Relaxed point defects in SnSSr3 (Pnma)

Each is one defect in a periodic cell, named by the atoms that it adds and removes. Nearby atoms may have rearranged, and its site needn't be the most stable one. Unless it was free, the lattice is the bulk crystal's, which may come from another functional.

Sr in place of one Sn atom (S12Sn11Sr37, charge -1, atomic moments summing to 0.7 μB), relaxed in r2SCAN+rVV10:
60
Lattice="-8.25 0 7.6615 0 -11.1004 7.6615 8.25 11.1004 7.6615" pbc="T T T"
S -0.003 -0.041 3.752
S 0.029 -5.492 3.868
Sr 0.319 -2.759 4.726
Sr 2.705 0.249 4.97
Sr 2.65 5.294 5.107
Sr -1.668 0.495 6.147
Sr -1.535 -6.157 6.305
Sr -3.858 -2.824 6.788
Sr 1.251 2.619 7.238
Sn 0.701 -8.348 7.491
S -4.179 -0.072 7.622
S 3.967 0.158 7.675
S 4.12 5.539 7.702
Sn -0.7 -2.942 7.86
Sr -4.289 2.747 8.473
Sr 4.255 2.838 8.859
Sr -6.718 -0.606 8.996
Sr 1.547 -5.026 9.066
Sr 1.503 -0.767 9.124
Sr 1.56 6.262 9.078
Sr -2.485 -0.693 9.936
Sr 5.69 10.536 10.008
Sr -2.574 -5.019 10.054
Sr 5.76 6.258 10.086
Sr -0.463 2.754 10.643
Sr -0.236 -8.331 10.705
Sn 3.484 -2.742 11.315
Sn 3.492 8.382 11.269
Sn -4.705 -2.809 11.352
S -0.024 -5.53 11.485
S -0.098 -0.045 11.542
S -0.036 5.551 11.492
Sn -3.522 -8.339 11.6
Sn -3.677 2.82 11.797
Sn 4.947 2.818 11.961
Sr 0.28 8.326 12.271
Sr 0.208 -2.779 12.389
Sr 2.522 0.661 12.78
Sr 2.519 4.896 12.843
Sr -5.71 -10.498 12.903
Sr -5.677 -6.158 12.924
Sr -1.582 -6.167 13.918
Sr -1.677 0.628 13.893
Sr 6.687 0.628 13.915
Sr -1.607 4.973 13.887
Sr 4.427 -2.754 14.534
Sr -3.884 -2.733 14.616
Sn 0.509 2.783 15.21
S -4.151 -5.53 15.309
S 4.077 0.011 15.253
S 4.06 5.543 15.285
Sn -0.63 8.312 15.462
Sn -0.715 -2.665 15.577
Sr 3.773 2.777 16.051
Sr 1.543 -0.528 16.725
Sr 1.568 6.159 16.755
Sr -2.525 -4.92 17.671
Sr -2.551 -0.575 17.723
Sr -0.178 2.805 18.481
S -0.008 -0.007 19.167

Sr in place of one Sn atom (S12Sn11Sr37, charge -3, atomic moments summing to 0.2 μB), relaxed in r2SCAN+rVV10:
60
Lattice="-8.25 0 7.6615 0 -11.1004 7.6615 8.25 11.1004 7.6615" pbc="T T T"
S -0.005 -0.036 3.719
Sr 0.339 -2.756 4.665
Sr 2.681 0.31 5.002
Sr 2.658 5.273 5.121
Sr -1.595 0.5 6.183
Sr -1.49 -6.165 6.31
Sr -3.824 -2.829 6.732
Sr 1.138 2.642 7.374
Sn 0.744 -8.365 7.492
S -4.152 -0.091 7.591
S 3.929 0.22 7.706
S 4.131 5.465 7.729
Sn -0.671 -2.947 7.792
Sr -4.222 2.747 8.421
Sr -6.686 -0.604 8.995
Sr 4.112 2.839 9.034
Sr 1.491 6.296 8.995
Sr 1.575 -5.002 9.092
Sr 1.457 -0.736 9.147
Sr -2.556 -4.98 10.032
Sr -2.465 -0.689 9.95
Sr 5.687 10.535 10.01
Sr 5.756 6.242 10.072
Sr -0.201 -8.309 10.717
Sr -0.465 2.754 10.659
Sn 3.467 8.356 11.231
Sn -4.705 -2.798 11.335
Sn 3.478 -2.745 11.252
S -8.211 -5.508 11.501
S -0.028 -5.484 11.473
S -0.069 5.57 11.527
Sn -3.508 -8.329 11.558
S -0.112 -0.082 11.612
Sn -3.678 2.813 11.73
Sn 5.017 2.782 12.061
Sr 0.256 8.317 12.259
Sr 0.327 -2.779 12.606
Sr 2.531 0.651 12.78
Sr 2.524 4.878 12.755
Sr -5.68 -10.501 12.874
Sr -5.665 -6.154 12.901
Sr -1.602 -6.108 13.901
Sr -1.71 0.633 13.936
Sr 6.733 0.585 13.932
Sr -1.631 4.936 13.895
Sr 4.396 -2.792 14.519
Sr -3.99 -2.695 14.665
S 4.109 -0.005 15.248
Sn 0.54 2.785 15.175
S 4.075 5.551 15.25
S -4.165 -5.527 15.282
Sn -0.637 8.317 15.476
Sn -0.888 -2.621 15.674
Sr 3.801 2.768 15.986
Sr 1.541 -0.596 16.669
Sr 1.576 6.141 16.714
Sr -2.514 -4.913 17.641
Sr -2.573 -0.565 17.734
Sr -0.163 2.785 18.453
S 0.024 -0.011 19.153

One Sn vacancy (S24Sn23Sr72, charge +3, atomic moments summing to 0.2 μB), relaxed in r2SCAN+rVV10:
119
Lattice="8.25 -11.1004 -7.6615 -8.25 -11.1004 -7.6615 0 11.1004 -15.323" pbc="T T T"
Sr -0.283 -8.329 -27.728
S 0.046 -11.055 -26.775
S 0.048 -5.606 -26.769
Sr 2.704 -5.901 -25.557
Sr -1.674 -10.62 -24.45
Sr -1.657 -6.058 -24.44
Sr -3.842 -2.777 -23.767
Sr 4.448 -2.728 -23.804
S -4.138 -5.563 -22.959
S 4.046 -5.524 -22.993
S -4.106 0.001 -22.975
Sn -0.612 -13.813 -22.824
Sn -0.602 -2.868 -22.814
Sr 4.021 -8.323 -22.325
Sr -6.677 -0.612 -21.6
Sr 1.563 -0.582 -21.574
Sr 1.701 -11.944 -21.397
Sr 1.723 -4.708 -21.38
Sr 5.711 -4.922 -20.584
Sr -2.492 -0.672 -20.622
Sr 5.747 -0.61 -20.608
Sr -2.549 -11.71 -20.546
Sr -2.542 -4.964 -20.549
Sr -0.367 2.778 -19.91
Sr -0.208 -8.332 -19.674
Sn -4.74 -2.772 -19.341
Sn 3.55 -2.7 -19.263
S 0.003 -16.667 -19.152
S 0.02 -11.145 -19.148
Sn 4.652 -8.324 -19.097
S 0.03 -5.516 -19.143
S 0.002 -0.001 -19.15
S 0.006 5.553 -19.147
Sn -3.437 -8.329 -19.021
Sn -3.557 2.769 -18.87
Sn 4.848 2.769 -18.874
Sr -7.967 -2.786 -18.373
Sr 0.312 -13.92 -18.274
Sr 0.325 -2.749 -18.274
Sr -5.553 0.347 -17.894
Sr 2.558 -10.522 -17.699
Sr -5.708 -6.189 -17.737
Sr 2.552 -6.156 -17.681
Sr 2.54 0.61 -17.72
Sr 2.543 4.944 -17.726
Sr -1.596 -17.298 -16.756
Sr 6.655 -6.161 -16.758
Sr -1.574 -10.554 -16.714
Sr -1.57 -6.122 -16.712
Sr -1.581 0.56 -16.747
Sr -1.574 5.007 -16.748
Sr -3.817 -2.82 -16.128
Sr 4.399 -2.787 -16.057
Sn 0.632 -8.337 -15.584
Sn 0.65 -19.439 -15.531
Sn 0.548 2.781 -15.493
S -4.129 -11.112 -15.325
S 4.142 -11.106 -15.315
S -4.134 -5.58 -15.326
S 4.147 -5.572 -15.299
S -4.206 -0.02 -15.333
S 4.101 0.007 -15.292
Sn -0.631 -13.883 -15.107
Sn -0.64 -2.789 -15.121
Sn -0.636 8.319 -15.127
Sr -4.439 -8.344 -14.488
Sr 3.808 -8.34 -14.48
Sr 3.719 2.771 -14.498
Sr 1.582 -16.05 -13.932
Sr 1.607 -11.738 -13.883
Sr -6.682 -4.967 -13.905
Sr 1.596 -4.933 -13.867
Sr 1.562 -0.634 -13.876
Sr 1.566 6.165 -13.889
Sr -2.509 -16.027 -12.933
Sr -2.544 -11.728 -12.912
Sr 5.723 -11.716 -12.913
Sr -2.546 -4.966 -12.909
Sr 5.7 -4.951 -12.882
Sr -2.545 -0.634 -12.92
Sr -0.305 -8.334 -12.386
Sr 7.939 -8.338 -12.323
Sr -0.36 2.764 -12.305
Sn 3.516 -13.893 -11.679
Sn 3.494 -2.774 -11.673
Sn -4.722 -13.912 -11.635
Sn -4.734 -2.824 -11.639
S 0.014 -11.09 -11.499
S 0.005 -5.579 -11.491
S -0.019 -0.004 -11.484
S -0.011 5.537 -11.489
Sn -3.478 -8.34 -11.329
Sn 4.747 -8.33 -11.315
Sr 0.288 -13.869 -10.708
Sr 0.299 -2.791 -10.678
Sr -5.692 -10.483 -10.067
Sr 2.541 -10.463 -10.055
Sr -5.688 -6.189 -10.075
Sr 2.545 0.602 -10.075
Sr 2.537 -6.186 -10.046
Sr -1.603 -10.457 -9.13
Sr 6.658 -10.466 -9.105
Sr -1.582 -6.195 -9.097
Sr -1.569 0.58 -9.069
Sr -3.8 -2.791 -8.468
Sr 4.417 -2.796 -8.479
Sn 0.623 2.785 -7.865
Sn 0.606 -8.354 -7.757
S -4.114 -5.568 -7.658
S 4.123 -11.075 -7.643
S 4.125 -5.573 -7.637
Sn -0.609 -2.773 -7.488
Sr -4.411 -8.331 -6.804
Sr 3.814 -8.321 -6.761
Sr 1.585 -4.932 -6.225
Sr 1.596 -0.634 -6.222
Sr -2.483 -4.884 -5.311
S 0.014 -0.007 -3.826
Sr 0.329 -2.771 -2.994

One Sr vacancy (S24Sn24Sr71, charge -2), relaxed in r2SCAN+rVV10:
119
Lattice="8.25 -11.1004 -7.6615 -8.25 -11.1004 -7.6615 0 11.1004 -15.323" pbc="T T T"
Sr -0.347 -8.316 -27.618
S 0.002 -11.071 -26.789
S 0 -5.559 -26.79
Sr 2.531 -6.171 -25.335
Sr -1.6 -10.474 -24.402
Sr -1.597 -6.148 -24.398
Sr 4.434 -2.77 -23.79
Sr -3.827 -2.732 -23.803
Sn 0.591 -8.322 -23.104
S -4.136 -5.524 -22.967
S 4.103 -0.009 -22.969
S 4.117 -5.521 -22.937
Sn -0.622 -13.885 -22.813
Sn -0.619 -2.773 -22.803
Sr -4.422 -8.307 -22.152
Sr 3.83 -8.316 -22.194
Sr 1.558 -0.595 -21.552
Sr -6.634 -0.404 -21.578
Sr 1.577 -11.72 -21.532
Sr 1.58 -4.927 -21.53
Sr -2.54 -11.721 -20.571
Sr -2.531 -4.877 -20.592
Sr 5.709 -4.904 -20.566
Sr 5.727 -0.602 -20.588
Sr -2.645 -0.413 -20.582
Sr -0.318 -8.326 -19.914
Sr -0.32 2.786 -19.944
Sn 3.494 -2.753 -19.302
Sn -4.726 -2.734 -19.313
S -0.017 0.017 -19.151
S 0.001 -16.655 -19.137
S -0.009 -11.117 -19.129
S -0.012 -5.538 -19.138
S -0.017 5.555 -19.146
Sn 4.734 -8.317 -18.968
Sn -3.522 -8.336 -18.936
Sn 4.726 2.776 -18.925
Sn -3.49 2.787 -18.823
Sr -7.925 -2.742 -18.359
Sr 0.333 -13.894 -18.299
Sr 0.267 -2.75 -18.349
Sr 2.539 -10.496 -17.706
Sr 2.527 -6.152 -17.705
Sr -5.718 -6.136 -17.727
Sr -5.717 0.648 -17.675
Sr 2.52 0.615 -17.702
Sr 2.528 4.954 -17.711
Sr -1.624 -17.261 -16.765
Sr -1.619 0.656 -16.755
Sr -1.577 -10.506 -16.724
Sr -1.59 -6.144 -16.739
Sr 6.656 -6.145 -16.749
Sr -1.609 4.918 -16.745
Sr -3.821 -13.888 -16.122
Sr -3.815 -2.763 -16.12
Sr 4.415 -2.772 -16.111
Sn 0.475 -19.423 -15.477
Sn 0.624 -8.319 -15.524
Sn 0.627 2.777 -15.456
S -4.128 -11.12 -15.327
S 4.116 -11.123 -15.305
S -4.137 -5.53 -15.329
S 4.117 -5.549 -15.307
S -4.139 -0.011 -15.283
S 4.117 0.006 -15.299
Sn -0.609 -13.9 -15.114
Sn -0.612 -2.796 -15.133
Sn -0.608 8.376 -15.111
Sr -4.441 -8.326 -14.609
Sr 3.818 -8.337 -14.525
Sr 1.616 -16.227 -13.912
Sr -6.654 -4.941 -13.854
Sr 1.574 -0.61 -13.881
Sr 1.584 6.212 -13.883
Sr 1.596 -11.76 -13.847
Sr 1.582 -4.952 -13.848
Sr -2.518 -16.04 -12.936
Sr 5.716 -11.759 -12.918
Sr -2.573 -11.703 -12.89
Sr -2.579 -4.97 -12.89
Sr 5.707 -4.941 -12.908
Sr -2.538 -0.615 -12.916
Sr -0.33 -8.337 -12.34
Sr 7.922 -8.331 -12.289
Sr -0.306 2.782 -12.27
Sn -4.757 -13.914 -11.679
Sn 3.51 -13.91 -11.657
Sn 3.49 -2.776 -11.661
Sn -4.747 -2.75 -11.67
S -0.031 -11.095 -11.465
Sn -3.527 -8.331 -11.465
S -0.041 -5.575 -11.458
S -0.012 -0.009 -11.479
S -0.002 5.571 -11.486
Sn 4.701 -8.323 -11.341
Sr 0.307 -13.879 -10.678
Sr 0.28 -2.797 -10.662
Sr 2.503 -10.468 -10.029
Sr -5.738 -10.363 -9.965
Sr -5.732 -6.299 -9.959
Sr 2.494 -6.2 -10.021
Sr 2.518 0.587 -10.048
Sr 6.626 -10.494 -9.102
Sr -1.654 -10.396 -9.052
Sr -1.595 0.594 -9.072
Sr -1.661 -6.271 -9.045
Sr -3.824 -2.819 -8.463
Sn 0.674 -8.329 -7.815
Sn 0.594 2.785 -7.843
S -4.143 -11.093 -7.702
S -4.142 -5.558 -7.693
S 4.105 -5.547 -7.653
Sn -0.612 -2.757 -7.474
Sr 3.88 -8.325 -6.829
Sr 1.563 -4.942 -6.223
Sr 1.609 -0.617 -6.184
Sr -2.645 -5.119 -5.247
S -0.002 -0.001 -3.815
Sr 0.291 -2.774 -3.002
